Relaxed structures from a DFT study of the etch step *WOF + *F → WOF2(g) (the W is an adatom, and takes F from the terrace) on W(110) with 8.0 F per nm² on its terrace

They can include metastable forms and reference structures, such as a clean host or a free molecule. Learned potentials proposed many of the starting structures, and made any amorphous part.

A slab (F10OW65), relaxed in r2SCAN+rVV10 with the first 32 atoms held:
76
Lattice="10.9511 0 0 -3.6504 10.3248 0 0 0 22.5" pbc="T T F"
W 0.913 1.291 6
W 3.65 1.291 6
W 6.388 1.291 6
W 9.126 1.291 6
W 0 3.872 6
W 2.738 3.872 6
W 5.475 3.872 6
W 8.213 3.872 6
W -0.913 6.453 6
W 1.825 6.453 6
W 4.563 6.453 6
W 7.301 6.453 6
W -1.825 9.034 6
W 0.913 9.034 6
W 3.65 9.034 6
W 6.388 9.034 6
W 0 0 8.235
W 2.738 0 8.235
W 5.476 0 8.235
W 8.213 0 8.235
W -0.913 2.581 8.235
W 1.825 2.581 8.235
W 4.563 2.581 8.235
W 7.301 2.581 8.235
W -1.825 5.162 8.235
W 0.913 5.162 8.235
W 3.65 5.162 8.235
W 6.388 5.162 8.235
W -2.738 7.744 8.235
W 0 7.744 8.235
W 2.738 7.744 8.235
W 5.475 7.744 8.235
W 4.576 6.476 10.412
W 0.919 1.262 10.461
W 3.645 1.285 10.523
W 6.372 1.29 10.489
W 9.121 1.285 10.487
W -0.016 3.889 10.495
W 2.729 3.865 10.46
W 5.486 3.871 10.489
W 8.206 3.88 10.525
W -0.887 6.44 10.473
W 1.843 6.445 10.489
W 7.311 6.445 10.462
W 0.903 9.044 10.476
W 3.642 9.036 10.454
W 6.375 9.048 10.493
W -1.853 9.052 10.471
W -2.672 7.706 12.545
W -0.067 7.79 12.547
W -0.888 2.529 12.555
W 1.79 2.633 12.59
W 3.717 5.198 12.605
W 6.414 5.233 12.63
W 5.43 7.717 12.592
W 1.845 10.249 12.631
W 8.128 0.008 12.656
W 7.25 2.477 12.743
W 2.756 7.717 12.658
W 0.009 0.083 12.804
W 4.57 2.662 12.757
W -1.847 5.296 12.783
W -0.918 10.242 12.779
W 0.937 5.058 12.891
F 6.95 8.411 14.021
F 1.19 7.12 14.101
O 3.135 2.39 14.241
F 8.779 2.913 14.159
F 9.414 0.243 14.292
F 7.59 5.151 14.326
F 0.578 10.318 14.303
F 1.376 0.056 14.39
F 5.974 2.651 14.38
F -0.546 5.105 14.386
W 2.74 4.215 14.655
F 2.55 5.292 16.152

A slab (F10OW65), relaxed in r2SCAN+rVV10 with the first 32 atoms held:
76
Lattice="10.9511 0 0 -3.6504 10.3248 0 0 0 22.5" pbc="T T F"
W 0.913 1.291 6
W 3.65 1.291 6
W 6.388 1.291 6
W 9.126 1.291 6
W 0 3.872 6
W 2.738 3.872 6
W 5.475 3.872 6
W 8.213 3.872 6
W -0.913 6.453 6
W 1.825 6.453 6
W 4.563 6.453 6
W 7.301 6.453 6
W -1.825 9.034 6
W 0.913 9.034 6
W 3.65 9.034 6
W 6.388 9.034 6
W 0 0 8.235
W 2.738 0 8.235
W 5.476 0 8.235
W 8.213 0 8.235
W -0.913 2.581 8.235
W 1.825 2.581 8.235
W 4.563 2.581 8.235
W 7.301 2.581 8.235
W -1.825 5.162 8.235
W 0.913 5.162 8.235
W 3.65 5.162 8.235
W 6.388 5.162 8.235
W -2.738 7.744 8.235
W 0 7.744 8.235
W 2.738 7.744 8.235
W 5.475 7.744 8.235
W 0.903 1.251 10.427
W 4.561 6.469 10.44
W 3.636 1.298 10.504
W 6.37 1.295 10.488
W 9.12 1.275 10.472
W -0.026 3.877 10.481
W 2.746 3.892 10.459
W 5.479 3.868 10.496
W 8.2 3.876 10.518
W -0.892 6.436 10.481
W 7.311 6.441 10.478
W 1.824 6.458 10.502
W -1.843 9.042 10.479
W 0.901 9.042 10.478
W 3.654 9.029 10.451
W 6.375 9.036 10.497
W 10.036 2.534 12.536
W 1.785 2.617 12.566
W 3.703 5.179 12.627
W 6.371 5.243 12.634
W -2.634 7.705 12.551
W 5.417 7.741 12.609
W -0.035 7.838 12.621
W 1.872 10.31 12.555
W 2.712 0.002 12.724
W 8.164 0.034 12.66
W 7.297 2.503 12.716
W 2.734 7.781 12.679
W 0.011 0.099 12.8
W 0.901 5.108 12.782
W -1.819 5.283 12.813
W 4.533 2.733 12.88
F 6.948 8.357 14.023
F 4.297 0.666 14.121
F 8.813 3.161 14.117
F 9.438 0.22 14.316
F 7.551 5.315 14.323
O 2.331 5.413 14.256
F 1.293 7.814 14.263
F 1.36 0.03 14.382
F 6.045 2.711 14.369
F -0.465 5.219 14.399
W 2.729 3.574 14.646
F 2.871 2.46 16.119

A slab (F10OW65), relaxed in r2SCAN+rVV10 with the first 32 atoms held:
76
Lattice="10.9511 0 0 -3.6504 10.3248 0 0 0 22.5" pbc="T T F"
W 0.913 1.291 6
W 3.65 1.291 6
W 6.388 1.291 6
W 9.126 1.291 6
W 0 3.872 6
W 2.738 3.872 6
W 5.475 3.872 6
W 8.213 3.872 6
W -0.913 6.453 6
W 1.825 6.453 6
W 4.563 6.453 6
W 7.301 6.453 6
W -1.825 9.034 6
W 0.913 9.034 6
W 3.65 9.034 6
W 6.388 9.034 6
W 0 0 8.235
W 2.738 0 8.235
W 5.476 0 8.235
W 8.213 0 8.235
W -0.913 2.581 8.235
W 1.825 2.581 8.235
W 4.563 2.581 8.235
W 7.301 2.581 8.235
W -1.825 5.162 8.235
W 0.913 5.162 8.235
W 3.65 5.162 8.235
W 6.388 5.162 8.235
W -2.738 7.744 8.235
W 0 7.744 8.235
W 2.738 7.744 8.235
W 5.475 7.744 8.235
W 2.694 3.848 10.413
W 3.664 9.038 10.444
W 6.402 9.051 10.434
W 0.932 1.276 10.516
W 3.632 1.282 10.472
W 6.4 1.289 10.497
W 9.111 1.3 10.486
W 0.012 3.857 10.488
W 5.485 3.858 10.488
W 8.181 3.889 10.484
W -0.886 6.446 10.512
W 1.811 6.445 10.484
W 4.585 6.468 10.459
W 7.293 6.461 10.509
W -1.801 9.023 10.501
W 0.92 9.031 10.484
W 4.499 2.581 12.535
W 3.62 5.127 12.533
W 9.95 2.636 12.553
W -1.791 5.12 12.578
W 5.498 7.8 12.646
W 8.182 7.77 12.612
W 1.859 10.324 12.599
W 7.311 10.257 12.623
W 2.822 7.805 12.674
W 4.587 10.314 12.655
W 1.932 2.607 12.787
W 7.368 2.639 12.838
W 6.26 5.139 12.832
W 0.9 5.164 12.781
W 0.133 7.788 12.792
W -0.899 10.292 12.762
F -0.042 1.518 14.062
F 5.602 1.633 14.068
F 8.625 6.426 14.171
F 8.067 1.223 14.326
O 5.871 6.548 14.341
F 2.461 1.288 14.356
F 1.314 3.804 14.359
F 6.866 3.911 14.428
F 0.319 6.414 14.355
F -0.424 9.015 14.381
W 3.988 6.446 14.61
F 2.821 6.289 16.04

A slab (F8W64), relaxed in r2SCAN+rVV10 with the first 32 atoms held:
72
Lattice="10.9511 0 0 -3.6504 10.3248 0 0 0 22.5" pbc="T T F"
W 0.913 1.291 6
W 3.65 1.291 6
W 6.388 1.291 6
W 9.126 1.291 6
W 0 3.872 6
W 2.738 3.872 6
W 5.475 3.872 6
W 8.213 3.872 6
W -0.913 6.453 6
W 1.825 6.453 6
W 4.563 6.453 6
W 7.301 6.453 6
W -1.825 9.034 6
W 0.913 9.034 6
W 3.65 9.034 6
W 6.388 9.034 6
W 0 0 8.235
W 2.738 0 8.235
W 5.476 0 8.235
W 8.213 0 8.235
W -0.913 2.581 8.235
W 1.825 2.581 8.235
W 4.563 2.581 8.235
W 7.301 2.581 8.235
W -1.825 5.162 8.235
W 0.913 5.162 8.235
W 3.65 5.162 8.235
W 6.388 5.162 8.235
W -2.738 7.744 8.235
W 0 7.744 8.235
W 2.738 7.744 8.235
W 5.475 7.744 8.235
W 0.934 1.28 10.513
W 3.632 1.292 10.479
W 6.404 1.282 10.508
W 9.116 1.286 10.487
W 0.027 3.858 10.482
W 2.73 3.885 10.455
W 5.499 3.868 10.498
W 8.201 3.887 10.48
W -0.9 6.449 10.482
W 4.571 6.446 10.468
W 1.811 6.452 10.465
W 7.293 6.454 10.499
W -1.835 9.029 10.493
W 0.891 9.032 10.484
W 3.641 9.024 10.456
W 6.377 9.034 10.459
W 4.496 2.623 12.55
W 9.97 2.636 12.557
W -1.718 5.148 12.607
W 3.715 5.186 12.582
W 8.116 7.746 12.627
W 2.733 7.768 12.615
W 5.421 7.757 12.612
W 7.282 10.237 12.643
W 1.845 10.314 12.613
W 0.887 5.192 12.688
W 0.064 7.735 12.67
W -0.923 10.297 12.744
W 4.573 10.285 12.688
W 1.961 2.607 12.793
W 7.407 2.601 12.795
W 6.328 5.123 12.758
F -0.05 1.531 14.073
F 5.528 1.578 14.072
F 8.121 6.124 14.105
F 8.034 1.203 14.338
F 1.419 3.934 14.319
F -0.523 8.894 14.315
F 2.475 1.273 14.369
F 6.82 3.872 14.359

A slab (F10OW65), relaxed in r2SCAN+rVV10 with the first 32 atoms held:
76
Lattice="10.9511 0 0 -3.6504 10.3248 0 0 0 22.5" pbc="T T F"
W 0.913 1.291 6
W 3.65 1.291 6
W 6.388 1.291 6
W 9.126 1.291 6
W 0 3.872 6
W 2.738 3.872 6
W 5.475 3.872 6
W 8.213 3.872 6
W -0.913 6.453 6
W 1.825 6.453 6
W 4.563 6.453 6
W 7.301 6.453 6
W -1.825 9.034 6
W 0.913 9.034 6
W 3.65 9.034 6
W 6.388 9.034 6
W 0 0 8.235
W 2.738 0 8.235
W 5.476 0 8.235
W 8.213 0 8.235
W -0.913 2.581 8.235
W 1.825 2.581 8.235
W 4.563 2.581 8.235
W 7.301 2.581 8.235
W -1.825 5.162 8.235
W 0.913 5.162 8.235
W 3.65 5.162 8.235
W 6.388 5.162 8.235
W -2.738 7.744 8.235
W 0 7.744 8.235
W 2.738 7.744 8.235
W 5.475 7.744 8.235
W 0.907 1.252 10.422
W 3.642 1.287 10.472
W 6.37 1.309 10.473
W 9.103 1.29 10.464
W -0.017 3.87 10.511
W 2.738 3.89 10.466
W 5.463 3.886 10.452
W 8.211 3.886 10.517
W -0.895 6.437 10.482
W 7.312 6.439 10.513
W 1.838 6.453 10.501
W 4.578 6.473 10.471
W -1.809 9.021 10.48
W 0.914 9.041 10.486
W 3.647 9.047 10.475
W 6.398 9.023 10.48
W 10.892 0.086 12.59
W 1.799 2.53 12.612
W 10.04 2.451 12.619
W 7.219 2.594 12.634
W 0.024 7.732 12.6
W 4.607 10.232 12.622
W 2.794 0.032 12.695
W 5.442 0.051 12.66
W 4.539 2.659 12.682
W 6.386 5.099 12.675
W 3.695 5.167 12.655
W -2.609 7.712 12.66
W 2.783 7.745 12.652
W 5.419 7.814 12.665
W 0.903 5.084 12.791
W -1.78 5.293 12.803
F 7.026 0.792 14.101
F 8.724 2.936 14.138
F -2.483 9.56 14.065
F 6.826 7.528 14.169
F 1.381 7.727 14.229
F 7.657 5.18 14.307
F 0.476 10.196 14.324
F -0.494 5.024 14.4
O 2.262 5.27 14.382
W 2.771 3.504 14.679
F 4.496 2.506 14.857
F 2.303 2.694 16.304

A slab (F10OW65), relaxed in r2SCAN+rVV10 with the first 32 atoms held:
76
Lattice="10.9511 0 0 -3.6504 10.3248 0 0 0 22.5" pbc="T T F"
W 0.913 1.291 6
W 3.65 1.291 6
W 6.388 1.291 6
W 9.126 1.291 6
W 0 3.872 6
W 2.738 3.872 6
W 5.475 3.872 6
W 8.213 3.872 6
W -0.913 6.453 6
W 1.825 6.453 6
W 4.563 6.453 6
W 7.301 6.453 6
W -1.825 9.034 6
W 0.913 9.034 6
W 3.65 9.034 6
W 6.388 9.034 6
W 0 0 8.235
W 2.738 0 8.235
W 5.476 0 8.235
W 8.213 0 8.235
W -0.913 2.581 8.235
W 1.825 2.581 8.235
W 4.563 2.581 8.235
W 7.301 2.581 8.235
W -1.825 5.162 8.235
W 0.913 5.162 8.235
W 3.65 5.162 8.235
W 6.388 5.162 8.235
W -2.738 7.744 8.235
W 0 7.744 8.235
W 2.738 7.744 8.235
W 5.475 7.744 8.235
W 0.912 1.247 10.426
W 3.646 1.29 10.484
W 6.381 1.299 10.461
W 9.124 1.27 10.472
W -0.014 3.871 10.49
W 2.741 3.892 10.465
W 5.466 3.885 10.461
W 8.203 3.882 10.494
W -0.895 6.431 10.473
W 1.828 6.448 10.501
W 7.305 6.44 10.486
W 4.561 6.47 10.455
W -1.843 9.042 10.491
W 3.639 9.042 10.479
W 6.373 9.038 10.512
W 0.902 9.051 10.502
W -0.877 2.519 12.537
W 1.82 2.569 12.585
W 7.284 2.58 12.618
W -2.655 7.681 12.557
W 5.41 7.736 12.632
W -0.045 7.768 12.582
W 8.155 0.037 12.671
W 5.5 0.055 12.658
W 4.594 2.653 12.679
W 3.682 5.193 12.654
W 6.359 5.185 12.666
W 2.761 7.767 12.657
W 2.723 0.007 12.764
W 0.009 0.11 12.79
W 0.898 5.082 12.795
W -1.821 5.25 12.827
F 8.786 3.222 14.061
F 6.922 8.24 14.057
F 1.323 7.735 14.204
F 9.444 0.164 14.314
F 7.572 5.401 14.335
F 0.54 10.243 14.29
F -0.471 5.205 14.407
O 2.255 5.278 14.385
F -2.317 10.269 14.378
W 2.786 3.52 14.674
F 4.504 2.539 14.866
F 2.282 2.701 16.281

A slab (F10OW65), relaxed in r2SCAN+rVV10 with the first 32 atoms held:
76
Lattice="10.9511 0 0 -3.6504 10.3248 0 0 0 22.5" pbc="T T F"
W 0.913 1.291 6
W 3.65 1.291 6
W 6.388 1.291 6
W 9.126 1.291 6
W 0 3.872 6
W 2.738 3.872 6
W 5.475 3.872 6
W 8.213 3.872 6
W -0.913 6.453 6
W 1.825 6.453 6
W 4.563 6.453 6
W 7.301 6.453 6
W -1.825 9.034 6
W 0.913 9.034 6
W 3.65 9.034 6
W 6.388 9.034 6
W 0 0 8.235
W 2.738 0 8.235
W 5.476 0 8.235
W 8.213 0 8.235
W -0.913 2.581 8.235
W 1.825 2.581 8.235
W 4.563 2.581 8.235
W 7.301 2.581 8.235
W -1.825 5.162 8.235
W 0.913 5.162 8.235
W 3.65 5.162 8.235
W 6.388 5.162 8.235
W -2.738 7.744 8.235
W 0 7.744 8.235
W 2.738 7.744 8.235
W 5.475 7.744 8.235
W 0.919 1.258 10.434
W 3.653 1.285 10.483
W 6.38 1.299 10.466
W 9.129 1.272 10.473
W -0.012 3.878 10.488
W 2.756 3.88 10.46
W 5.467 3.885 10.464
W 8.202 3.881 10.493
W -0.902 6.436 10.464
W 1.836 6.445 10.483
W 7.309 6.442 10.486
W 4.554 6.462 10.465
W -1.844 9.046 10.494
W 0.905 9.046 10.506
W 3.641 9.041 10.482
W 6.368 9.038 10.514
W -0.855 2.521 12.533
W 1.846 2.619 12.598
W 7.287 2.578 12.623
W 6.375 5.188 12.648
W -2.659 7.683 12.557
W -0.045 7.74 12.568
W 5.41 7.732 12.632
W 5.512 0.04 12.665
W 8.158 0.039 12.676
W 4.619 2.623 12.718
W 0.902 5.061 12.677
W 3.647 5.22 12.679
W 2.739 7.74 12.671
W 2.719 0.02 12.751
W 0.031 0.118 12.793
W -1.835 5.239 12.825
F 8.814 3.244 14.053
F 6.922 8.241 14.061
F 1.297 7.64 14.222
F 9.454 0.163 14.311
F 7.566 5.399 14.349
F 0.527 10.196 14.285
F -0.388 5.232 14.356
F -2.296 10.292 14.39
O 4.396 2.573 14.783
W 2.855 3.469 14.829
F 3.555 5.282 14.91
F 1.572 2.855 16.016
